Relaxed structures: P41212 SiO2(100) on P3121 GeO2(10-11)

2 cells of SiO2(100) on 2 of GeO2(10-11), with [010] along [1-210]; the film is strained by +3.3% and −0.5% in the plane and −0.4% along its normal. The learned potential PET-MAD placed the film on the substrate, for up to three pairs of terminations. DFT then relaxed up to 6 Å on each side of the interface, with the rest of the substrate held and the rest of the film rigid, and the same atoms of each slab alone.

The interface (36 Ge, 136 O and 32 Si atoms), relaxed in r2SCAN+rVV10:
204
Lattice="4.9275 0 0 0 14.1621 0 0 0 53.76" pbc="T T F"
O 1.524 1.927 7.18
O 3.988 9.008 7.18
O 4.482 4.033 7.889
O 2.019 11.114 7.889
Ge 0.605 2.662 8.33
Ge 3.069 9.743 8.33
O 2.32 5.785 8.475
O 4.783 12.866 8.475
Ge 3.925 5.257 8.927
Ge 1.462 12.338 8.927
O 4.749 6.808 9.025
O 2.285 13.889 9.025
O 4.391 1.62 9.336
Ge 1.492 7.062 9.278
O 1.927 8.701 9.336
Ge 3.956 14.143 9.278
O 1.402 3.348 9.816
O 3.866 10.428 9.816
O 3.895 4.797 10.637
O 1.431 11.878 10.637
O 1.803 6.716 11.233
O 4.267 13.797 11.233
Ge 1.156 2.746 11.409
Ge 3.62 9.827 11.409
O 2.004 1.218 11.708
O 4.468 8.299 11.708
Ge 2.807 5.279 11.871
Ge 0.343 12.361 11.871
O 4.503 2.464 12.095
O 2.039 9.545 12.095
Ge 3.618 1 12.297
Ge 1.154 8.081 12.297
O 1.726 4.053 12.441
O 4.19 11.134 12.441
O 3.76 5.784 13.228
O 1.296 12.865 13.228
O 3.76 0.464 13.939
O 1.296 7.545 13.939
O 1.726 2.195 14.726
O 4.19 9.276 14.726
Ge 3.564 5.299 14.901
Ge 1.1 12.38 14.901
O 4.369 3.769 15.19
O 1.905 10.85 15.19
Ge 2.727 0.869 15.286
Ge 0.264 7.95 15.286
O 1.905 5.05 15.382
O 4.369 12.131 15.382
Ge 1.1 3.521 15.671
Ge 3.564 10.602 15.671
O 4.19 6.625 15.846
O 1.726 13.706 15.846
O 3.76 1.275 16.633
O 1.296 8.356 16.633
O 1.296 3.035 17.344
O 3.76 10.116 17.344
O 4.19 4.766 18.131
O 1.726 11.847 18.131
Ge 3.564 0.789 18.306
Ge 1.1 7.871 18.306
O 1.905 6.341 18.596
O 4.369 13.422 18.596
Ge 0.264 3.441 18.691
Ge 2.727 10.522 18.691
O 1.905 0.541 18.787
O 4.369 7.622 18.787
Ge 3.564 6.092 19.077
Ge 1.1 13.173 19.077
O 4.19 2.115 19.252
O 1.726 9.196 19.252
O 1.296 3.846 20.038
O 3.76 10.927 20.038
O 3.76 5.607 20.75
O 1.296 12.688 20.75
O 4.165 0.268 21.514
Ge 1.116 3.366 21.707
O 1.796 7.348 21.742
Ge 3.604 10.439 21.717
O 1.915 1.842 22.013
O 4.423 8.935 22.094
Ge 0.251 13.12 22.077
O 4.397 3.109 22.224
Ge 2.808 5.986 22.157
O 1.949 10.197 22.195
Ge 3.568 1.586 22.49
Ge 1.146 8.704 22.619
O 1.802 4.645 22.662
O 4.225 11.772 22.656
O 4.015 6.289 23.39
O 1.22 13.608 23.438
O 3.76 1.072 24.145
O 1.325 8.386 24.333
Ge 3.787 5.882 25.075
Ge 1.047 13.04 25.079
O 4.053 9.912 25.199
O 1.851 11.495 25.195
O 2.07 5.675 25.255
O 1.922 2.775 25.388
Ge 2.908 1.353 25.636
O 4.577 4.412 25.635
Ge 0.225 8.644 25.657
O 4.351 12.785 25.657
Ge 3.41 11.338 25.95
Ge 1.355 4.289 26.019
O 1.833 0.057 26.099
O 4.275 7.203 26.077
O 4.197 1.459 26.794
O 1.04 9.023 27.133
O 3.066 11.263 27.644
O 1.749 4.54 27.7
Si 4.574 1.748 28.334
O 1.21 2.15 28.53
Si 0.852 8.983 28.743
O 3.679 3.009 28.808
Si 2.128 3.453 28.842
Si 3.265 10.594 29.096
O 4.342 0.444 29.249
O 4.823 10.197 29.247
O 0.212 7.594 29.285
O 2.351 9.259 29.297
O 2.782 11.652 30.196
O 1.921 4.109 30.286
O 3.106 6.509 30.709
Si 4.505 0.102 30.821
Si 4.592 7.154 30.755
O 0.604 13.019 30.989
Si 2.068 5.386 31.261
Si 2.13 12.603 31.313
O 0.605 6.02 31.383
O 3.04 13.926 31.399
O 0.075 1.394 31.647
O 4.731 8.466 31.691
O 2.448 4.873 32.736
O 2.201 11.893 32.751
Si 0.175 1.835 33.2
Si 0.175 8.916 33.2
O 1.696 2.331 33.402
O 1.696 9.412 33.402
O 4.16 3.109 33.51
O 4.16 10.19 33.51
Si 2.639 3.606 33.712
Si 2.639 10.687 33.712
O 4.786 0.568 34.15
O 4.786 7.649 34.15
O 2.44 4.105 35.233
O 2.44 11.186 35.233
Si 4.587 0.065 35.668
Si 4.587 7.146 35.668
O 3.066 6.65 35.871
O 3.066 13.731 35.871
O 0.603 5.872 35.977
O 0.603 12.953 35.977
Si 2.124 5.375 36.18
Si 2.124 12.456 36.18
O 4.903 1.333 36.616
O 4.903 8.414 36.616
O 2.321 4.874 37.7
O 2.321 11.955 37.7
Si 0.175 1.835 38.135
Si 0.175 8.916 38.135
O 1.696 2.331 38.337
O 1.696 9.412 38.337
O 4.16 3.109 38.445
O 4.16 10.19 38.445
Si 2.639 3.606 38.647
Si 2.639 10.687 38.647
O 4.786 0.568 39.084
O 4.786 7.649 39.084
O 2.44 4.105 40.168
O 2.44 11.186 40.168
Si 4.587 0.065 40.603
Si 4.587 7.146 40.603
O 3.066 6.65 40.806
O 3.066 13.731 40.806
O 0.603 5.872 40.912
O 0.603 12.953 40.912
Si 2.124 5.375 41.115
Si 2.124 12.456 41.115
O 4.903 1.333 41.551
O 4.903 8.414 41.551
O 2.306 4.874 42.654
O 2.306 11.955 42.654
Si 0.172 1.809 43.078
Si 0.172 8.89 43.078
O 1.704 2.303 43.273
O 1.704 9.384 43.273
O 4.181 3.118 43.352
O 4.181 10.199 43.352
Si 2.656 3.56 43.548
Si 2.656 10.641 43.548
O 4.743 0.542 43.99
O 4.743 7.623 43.99
O 2.441 4.143 45.076
O 2.441 11.224 45.076
Si 1.994 5.598 45.481
Si 1.994 12.679 45.481
Si 4.577 0.293 45.621
Si 4.577 7.374 45.621
O 0.484 5.877 45.746
O 3.018 6.738 45.719
O 0.484 12.958 45.746
O 3.018 13.819 45.719
O 0.021 1.432 46.556
O 0.021 8.513 46.556

The strained slab of P41212 SiO2(100) alone (64 O and 32 Si atoms), relaxed in r2SCAN+rVV10:
96
Lattice="4.9275 0 0 0 14.1621 0 0 0 32" pbc="T T F"
O 2.196 5.043 6.723
O 2.205 12.127 6.723
O 1.76 2.366 7.418
O 4.146 3.194 7.383
O 1.765 9.449 7.415
O 4.151 10.277 7.391
Si 0.248 2.064 7.613
Si 2.605 3.847 7.565
Si 0.254 9.146 7.615
Si 2.609 10.929 7.566
O 4.75 0.617 8.062
O 4.756 7.699 8.062
O 2.513 4.044 9.213
O 2.51 11.125 9.214
Si 4.568 0.018 9.582
Si 4.571 7.098 9.581
O 0.601 5.841 9.848
O 3.053 6.646 9.801
O 0.598 12.922 9.848
O 3.05 13.727 9.803
Si 2.128 5.343 10.074
Si 2.125 12.425 10.075
O 4.918 1.322 10.488
O 4.919 8.403 10.488
O 2.292 4.893 11.62
O 2.29 11.974 11.621
Si 0.168 1.835 12.019
Si 0.168 8.916 12.019
O 1.689 2.331 12.221
O 1.689 9.412 12.221
O 4.153 3.109 12.329
O 4.153 10.19 12.329
Si 2.631 3.606 12.531
Si 2.631 10.687 12.531
O 4.779 0.568 12.969
O 4.779 7.649 12.969
O 2.433 4.105 14.052
O 2.433 11.186 14.052
Si 4.58 0.064 14.488
Si 4.58 7.146 14.488
O 3.059 6.649 14.691
O 3.059 13.73 14.691
O 0.596 5.872 14.796
O 0.596 12.953 14.796
Si 2.117 5.375 14.999
Si 2.117 12.456 14.999
O 4.896 1.333 15.435
O 4.896 8.414 15.435
O 2.314 4.874 16.519
O 2.314 11.955 16.519
Si 0.168 1.835 16.954
Si 0.168 8.916 16.954
O 1.689 2.331 17.156
O 1.689 9.412 17.156
O 4.153 3.109 17.264
O 4.153 10.19 17.264
Si 2.631 3.606 17.466
Si 2.631 10.687 17.466
O 4.779 0.568 17.904
O 4.779 7.649 17.904
O 2.433 4.105 18.987
O 2.433 11.186 18.987
Si 4.58 0.064 19.422
Si 4.58 7.146 19.422
O 3.059 6.649 19.625
O 3.059 13.73 19.625
O 0.596 5.872 19.731
O 0.596 12.953 19.731
Si 2.117 5.375 19.934
Si 2.117 12.456 19.934
O 4.896 1.333 20.37
O 4.896 8.414 20.37
O 2.299 4.874 21.473
O 2.299 11.955 21.473
Si 0.165 1.809 21.897
Si 0.165 8.89 21.897
O 1.697 2.303 22.092
O 1.697 9.384 22.092
O 4.174 3.118 22.171
O 4.174 10.199 22.171
Si 2.649 3.56 22.367
Si 2.649 10.641 22.367
O 4.736 0.542 22.809
O 4.736 7.623 22.809
O 2.434 4.143 23.895
O 2.434 11.224 23.895
Si 1.987 5.598 24.3
Si 1.987 12.679 24.3
Si 4.57 0.293 24.44
Si 4.57 7.374 24.44
O 3.011 6.738 24.538
O 3.011 13.819 24.538
O 0.477 5.877 24.565
O 0.477 12.958 24.565
O 0.014 1.431 25.375
O 0.014 8.513 25.375

The interface (36 Ge, 136 O and 32 Si atoms), relaxed in r2SCAN+rVV10:
204
Lattice="4.9275 0 0 0 14.1621 0 0 0 53.76" pbc="T T F"
O 1.524 1.927 6.708
O 3.988 9.008 6.708
O 4.482 4.033 7.417
O 2.019 11.114 7.417
Ge 0.605 2.662 7.859
Ge 3.069 9.743 7.859
O 2.32 5.785 8.004
O 4.783 12.866 8.004
Ge 3.925 5.257 8.455
Ge 1.462 12.338 8.455
O 4.749 6.808 8.553
O 2.285 13.889 8.553
Ge 1.492 7.062 8.807
Ge 3.956 14.143 8.807
O 4.391 1.62 8.864
O 1.927 8.701 8.864
O 1.402 3.348 9.344
O 3.866 10.428 9.344
O 3.895 4.797 10.165
O 1.431 11.878 10.165
O 1.803 6.716 10.761
O 4.267 13.797 10.761
Ge 1.156 2.746 10.937
Ge 3.62 9.827 10.937
O 2.004 1.218 11.237
O 4.468 8.299 11.237
Ge 2.807 5.279 11.399
Ge 0.343 12.361 11.399
O 4.503 2.464 11.624
O 2.039 9.545 11.624
Ge 3.618 1 11.826
Ge 1.154 8.081 11.826
O 1.726 4.053 11.969
O 4.19 11.134 11.969
O 3.76 5.784 12.756
O 1.296 12.865 12.756
O 3.76 0.464 13.467
O 1.296 7.545 13.467
O 1.726 2.195 14.254
O 4.19 9.276 14.254
Ge 3.564 5.299 14.429
Ge 1.1 12.38 14.429
O 4.369 3.769 14.719
O 1.905 10.85 14.719
Ge 2.727 0.869 14.814
Ge 0.264 7.95 14.814
O 1.905 5.05 14.91
O 4.369 12.131 14.91
Ge 1.1 3.521 15.2
Ge 3.564 10.602 15.2
O 4.19 6.625 15.375
O 1.726 13.706 15.375
O 3.76 1.275 16.162
O 1.296 8.356 16.162
O 1.296 3.035 16.873
O 3.76 10.116 16.873
O 4.19 4.766 17.66
O 1.726 11.847 17.66
Ge 3.564 0.789 17.834
Ge 1.1 7.871 17.834
O 1.905 6.341 18.124
O 4.369 13.422 18.124
Ge 0.264 3.441 18.22
Ge 2.727 10.522 18.22
O 1.905 0.541 18.316
O 4.369 7.622 18.316
Ge 3.564 6.092 18.605
Ge 1.1 13.173 18.605
O 4.19 2.115 18.78
O 1.726 9.196 18.78
O 1.296 3.846 19.567
O 3.76 10.927 19.567
O 3.76 5.607 20.278
O 1.296 12.688 20.278
O 4.144 0.292 21.087
Ge 1.161 3.341 21.236
O 1.764 7.378 21.319
Ge 3.631 10.441 21.256
O 2.003 1.846 21.51
O 4.468 8.954 21.639
Ge 0.256 13.152 21.593
Ge 2.794 6.021 21.661
O 4.465 3.1 21.829
O 1.989 10.192 21.775
Ge 3.612 1.595 22.128
O 1.825 4.654 22.172
O 4.253 11.79 22.186
Ge 1.162 8.727 22.253
O 3.987 6.387 22.888
O 1.188 13.758 22.928
O 3.84 1.094 23.81
O 1.339 8.389 23.984
O 1.794 2.663 24.361
O 1.911 11.595 24.38
Ge 3.673 5.91 24.533
O 4.112 9.88 24.483
Ge 1.061 13.112 24.539
O 1.949 5.693 24.662
O 4.431 4.363 24.892
Ge 1.227 4.155 25.05
Ge 2.808 1.458 25.188
Ge 3.425 11.315 25.17
O 4.417 12.75 25.2
Ge 0.135 8.63 25.25
O 1.785 0.104 25.626
O 4.186 7.162 25.609
O 3.74 1.73 26.654
O 1.795 3.91 26.651
O 2.903 10.923 26.756
O 0.62 9.054 26.864
Si 3.767 2.221 28.223
Si 1.373 3.829 28.184
O 4.723 3.535 28.331
Si 3.006 10.967 28.346
Si 0.563 9.373 28.459
O 2.282 2.606 28.755
O 1.78 5.255 28.811
O 4.537 10.657 28.768
O 2.457 12.413 28.833
O 2.065 9.764 28.901
O 4.414 1.169 29.265
O 0.038 8.158 29.383
Si 1.904 5.708 30.349
Si 1.956 12.817 30.322
O 0.401 13.217 30.433
O 2.895 6.971 30.513
Si 4.364 0.338 30.656
Si 4.448 7.375 30.702
O 0.419 6.047 30.873
O 2.83 14.049 30.878
O 2.435 4.422 31.148
O 2.281 11.489 31.171
O 4.783 1.067 32.036
O 4.631 8.152 32.099
Si 2.578 3.954 32.671
Si 2.578 11.035 32.671
O 4.1 3.457 32.872
O 4.1 10.538 32.872
O 1.635 2.679 32.98
O 1.635 9.76 32.98
Si 0.114 2.183 33.182
Si 0.114 9.264 33.182
O 2.262 5.221 33.62
O 2.262 12.302 33.62
O 4.843 1.683 34.703
O 4.843 8.764 34.703
Si 2.063 5.724 35.139
Si 2.063 12.805 35.139
O 0.542 6.22 35.342
O 0.542 13.301 35.342
O 3.006 6.997 35.447
O 3.006 14.079 35.447
Si 4.527 0.413 35.65
Si 4.527 7.494 35.65
O 2.379 4.455 36.086
O 2.379 11.536 36.086
O 4.724 0.914 37.17
O 4.724 7.995 37.17
Si 2.578 3.954 37.605
Si 2.578 11.035 37.605
O 4.1 3.457 37.807
O 4.1 10.538 37.807
O 1.635 2.679 37.915
O 1.635 9.76 37.915
Si 0.114 2.183 38.117
Si 0.114 9.264 38.117
O 2.262 5.221 38.555
O 2.262 12.302 38.555
O 4.843 1.683 39.638
O 4.843 8.764 39.638
Si 2.063 5.724 40.074
Si 2.063 12.805 40.074
O 0.542 6.22 40.276
O 0.542 13.301 40.276
O 3.006 6.997 40.382
O 3.006 14.079 40.382
Si 4.527 0.413 40.585
Si 4.527 7.494 40.585
O 2.379 4.455 41.021
O 2.379 11.536 41.021
O 4.744 0.86 42.125
O 4.744 7.941 42.125
Si 2.657 3.825 42.468
Si 2.657 10.906 42.468
O 4.204 3.431 42.589
O 4.204 10.512 42.589
O 1.727 2.547 42.733
O 1.727 9.628 42.733
Si 0.181 2.158 43.031
Si 0.181 9.239 43.031
O 2.324 4.96 43.599
O 2.324 12.041 43.599
Si 1.871 6.199 44.441
Si 1.871 13.28 44.441
O 4.896 1.815 44.573
O 4.896 8.896 44.573
O 2.902 0.203 44.821
O 0.359 6.32 44.774
O 2.902 7.284 44.821
O 0.359 13.401 44.774
Si 4.421 0.548 45.518
Si 4.421 7.629 45.518
O 4.474 0.566 47.029
O 4.474 7.647 47.029

The strained slab of P41212 SiO2(100) alone (64 O and 32 Si atoms), relaxed in r2SCAN+rVV10:
96
Lattice="4.9275 0 0 0 14.1621 0 0 0 34.56" pbc="T T F"
O 2.036 4.307 6.866
Si 1.709 4.219 8.336
O 4.055 10.031 8.332
O 0.12 3.848 8.813
O 2.508 2.891 9.157
Si 4.04 2.844 9.405
O 2.043 5.425 9.415
O 1.646 9.837 9.441
Si 3.004 10.698 9.421
O 2.553 12.263 9.443
Si 0.092 9.513 9.583
O 4.89 7.989 10.08
O 4.628 1.711 10.328
O 4.101 10.399 10.643
O 0.533 13.436 10.827
Si 2.043 12.863 10.872
Si 1.917 5.673 10.982
Si 4.486 0.442 11.347
O 2.964 14.108 11.314
O 2.85 6.925 11.423
O 0.392 5.903 11.494
Si 4.429 7.256 11.45
O 2.444 4.352 11.778
O 2.151 11.621 11.887
O 4.806 0.941 12.839
O 4.723 8.084 12.804
Si 2.576 3.957 13.334
Si 2.576 11.038 13.334
O 4.098 3.461 13.536
O 4.098 10.542 13.536
O 1.633 2.683 13.644
O 1.633 9.764 13.644
Si 0.112 2.186 13.846
Si 0.112 9.268 13.846
O 2.26 5.224 14.283
O 2.26 12.306 14.283
O 4.841 1.687 15.367
O 4.841 8.768 15.367
Si 2.061 5.728 15.802
Si 2.061 12.809 15.802
O 0.54 6.224 16.005
O 0.54 13.305 16.005
O 3.004 7.001 16.111
O 3.004 14.082 16.111
Si 4.525 0.417 16.314
Si 4.525 7.498 16.314
O 2.377 4.459 16.75
O 2.377 11.54 16.75
O 4.722 0.918 17.834
O 4.722 7.999 17.834
Si 2.576 3.957 18.269
Si 2.576 11.038 18.269
O 4.098 3.461 18.47
O 4.098 10.542 18.47
O 1.633 2.683 18.579
O 1.633 9.764 18.579
Si 0.112 2.186 18.781
Si 0.112 9.268 18.781
O 2.26 5.224 19.218
O 2.26 12.306 19.218
O 4.841 1.687 20.302
O 4.841 8.768 20.302
Si 2.061 5.728 20.737
Si 2.061 12.809 20.737
O 0.54 6.224 20.94
O 0.54 13.305 20.94
O 3.004 7.001 21.046
O 3.004 14.082 21.046
Si 4.525 0.417 21.249
Si 4.525 7.498 21.249
O 2.377 4.459 21.684
O 2.377 11.54 21.684
O 4.741 0.864 22.788
O 4.741 7.945 22.788
Si 2.654 3.829 23.131
Si 2.654 10.91 23.131
O 4.202 3.435 23.252
O 4.202 10.516 23.252
O 1.725 2.551 23.396
O 1.725 9.632 23.396
Si 0.179 2.161 23.694
Si 0.179 9.242 23.694
O 2.322 4.964 24.262
O 2.322 12.045 24.262
Si 1.869 6.203 25.105
Si 1.869 13.284 25.105
O 4.894 1.819 25.236
O 4.894 8.9 25.236
O 0.356 6.324 25.437
O 0.356 13.405 25.437
O 2.9 0.207 25.484
O 2.9 7.288 25.484
Si 4.419 0.552 26.182
Si 4.419 7.633 26.182
O 4.472 0.57 27.692
O 4.472 7.651 27.692
